Relaxed structures from a DFT study of a Ru vacancy in a stack of amorphous SiO2 between Ru(0001) electrodes with 1.1 more O per nm²

They can include metastable forms and reference structures, such as a clean host or a free molecule. Learned potentials proposed many of the starting structures, and made any amorphous part.

A periodic cell (O74Ru74Si36), relaxed in r2SCAN:
184
Lattice="9.7515 0 0 0.3751 9.7442 0 0.5397 -0.2174 29.5115" pbc="T T T"
Ru 9.428 0.511 0.036
Ru 7.545 2.54 0.022
Ru 3.067 3.842 0.004
Ru 5.682 4.476 0.04
Ru 8.326 5.104 0.004
Ru 1.227 5.777 0.031
Ru 3.776 6.352 0.015
Ru 6.44 7.034 0.049
Ru 9.066 7.69 0.072
Ru 1.934 8.384 0.083
Ru 4.563 8.949 0.058
Ru 7.176 9.621 0.081
Ru 3.803 0.793 2.047
Ru 6.418 1.445 2.038
Ru 1.922 2.73 2.026
Ru 4.544 3.376 2.041
Ru 1.169 0.144 2.075
Ru 9.06 2.072 2.056
Ru 7.178 4.039 2.078
Ru 9.814 4.678 2.067
Ru 2.691 5.312 2.092
Ru 5.334 5.989 2.069
Ru 7.891 6.645 2.097
Ru 0.773 7.249 2.11
Ru 3.449 7.917 2.119
Ru 6.077 8.535 2.114
Ru 8.688 9.219 2.098
Ru 9.451 0.592 4.213
Ru 2.338 1.208 4.205
Ru 4.945 1.901 4.197
Ru 7.563 2.477 4.213
Ru 0.421 3.184 4.219
Ru 3.063 3.809 4.213
Ru 5.691 4.474 4.21
Ru 8.33 5.106 4.206
Ru 1.221 5.754 4.219
Ru 3.833 6.41 4.217
Ru 9.061 7.711 4.236
Ru 1.902 8.369 4.218
Ru 4.565 9.032 4.215
Ru 7.184 9.663 4.225
Ru 7.186 4.036 6.329
Ru 5.336 6.008 6.349
Ru 7.902 6.619 6.324
Ru 3.443 7.936 6.335
Ru 6.059 8.545 6.33
Ru 8.697 9.238 6.332
Ru 1.187 0.133 6.364
Ru 3.814 0.799 6.355
Ru 6.427 1.444 6.38
Ru 9.065 2.083 6.37
Ru 1.928 2.726 6.361
Ru 4.557 3.389 6.367
Ru 9.82 4.688 6.357
Ru 2.693 5.326 6.373
Ru 0.835 7.276 6.351
Ru 6.808 -0.054 8.392
Ru 9.449 0.593 8.404
Ru 2.314 1.218 8.415
Ru 4.931 1.884 8.408
Ru 7.554 2.502 8.405
Ru 0.458 3.161 8.41
Ru 3.06 3.831 8.408
Ru 5.655 4.454 8.397
Ru 8.301 5.092 8.402
Ru 1.233 5.765 8.411
Ru 3.816 6.412 8.394
Ru 6.481 7.113 8.397
Ru 9.037 7.739 8.361
Ru 1.963 8.382 8.412
Ru 4.547 9.025 8.387
O 7.805 7.796 10.07
O 8.106 5.164 10.384
Si 8.091 6.583 11.143
O 9.549 6.823 11.854
O 6.866 6.646 12.207
O 5.52 8.9 12.626
O 2.697 0.533 12.864
O 4.304 6.506 12.989
O 1.831 5.606 13.147
Si 5.707 7.325 13.076
Si 0.71 6.802 13.178
O 1.524 8.183 13.381
Si 4.21 0.191 13.454
O 4.96 1.563 13.889
Si 3.306 5.564 13.86
O 4.039 4.114 13.996
Si 2.392 9.334 14.06
O 9.417 6.748 14.418
O 6.19 7.276 14.607
O 0.417 2.704 14.727
O 7.966 4.426 14.746
O 3.904 8.999 14.654
Si 4.38 2.769 14.841
O 1.195 0.338 15.235
O 2.99 2.239 15.438
O 2.982 6.125 15.353
Si 8.69 5.777 15.451
Si 9.04 3.496 15.558
Si 1.462 1.878 15.676
O 5.398 3 16.085
O 9.771 4.833 16.227
Si 6.28 7.217 16.201
O 7.723 6.536 16.48
O 8.499 2.506 16.749
Si 3.457 6.517 16.833
O 6.282 8.711 16.794
O 5.085 6.342 16.869
O 1.195 2.284 17.234
O 3.122 8.064 17.2
Si 5.632 2.714 17.672
O 6.306 1.264 17.959
Si 9.545 2.567 18.032
O 2.687 5.662 17.991
Si 6.206 9.494 18.201
O 4.189 2.807 18.404
O 6.588 3.809 18.354
O 9.202 3.999 18.734
Si 3.408 8.635 18.692
O 4.688 9.594 18.734
O 2.144 9.5 19.127
O 9.586 1.494 19.247
Si 7.728 4.426 19.299
O 7.405 6.005 19.32
O 7.051 8.677 19.3
Si 2.82 5.97 19.602
O 3.708 7.344 19.657
Si 3.644 3.048 19.9
Si 1.198 0.985 19.993
O 2.259 2.219 20.105
Si 7.552 7.395 20.125
O 3.438 4.623 20.214
O 9.119 7.613 20.381
O 1.546 6.318 20.52
O 7.716 3.826 20.808
O 4.803 2.641 20.971
O 0.839 0.368 21.426
Si 10.06 6.814 21.416
O 6.791 7.222 21.551
O 9.372 5.49 22.049
Si 8.488 4.141 22.186
O 3.597 1.017 22.478
Si 4.661 2.238 22.52
O 10.278 7.865 22.631
O 9.409 2.899 22.7
Si 1.283 9.294 22.809
Si 6.701 7.86 23.031
O 7.754 9.122 23.095
O 5.986 1.616 23.195
O 5.225 8.481 23.228
O 7.341 4.341 23.297
O 2.702 8.713 23.304
O 4.142 3.484 23.425
Si 4.05 9.524 23.515
O 0.537 0.685 23.924
Si 6.943 0.628 24.045
Si 9.512 2.098 24.119
O 6.94 6.747 24.186
O 8.06 1.611 24.636
Si 7.056 5.188 24.635
Si 4.191 4.114 24.918
O 3.794 0.51 24.956
O 3.243 5.397 25.09
O 6.285 -0.177 25.274
O 10.103 3.105 25.252
O 5.695 4.589 25.28
O 8.228 4.965 25.715
O 3.624 2.977 25.962
O 0.93 5.556 26.226
Si 3.81 1.421 26.277
Si 9.62 4.324 26.252
O 2.705 7.661 26.318
Si 2.471 6.035 26.374
Si 6.331 9.542 26.842
O 5.26 1.299 27.08
O 2.713 0.605 27.192
O 5.038 8.56 27.233
Si 3.329 8.659 27.471
O 7.671 9.198 27.604
O 9.437 3.736 27.761
O 3.045 5.454 27.793
Ru 2.798 0.99 29.498
Ru 5.443 1.667 29.48
Ru 0.914 2.966 29.499
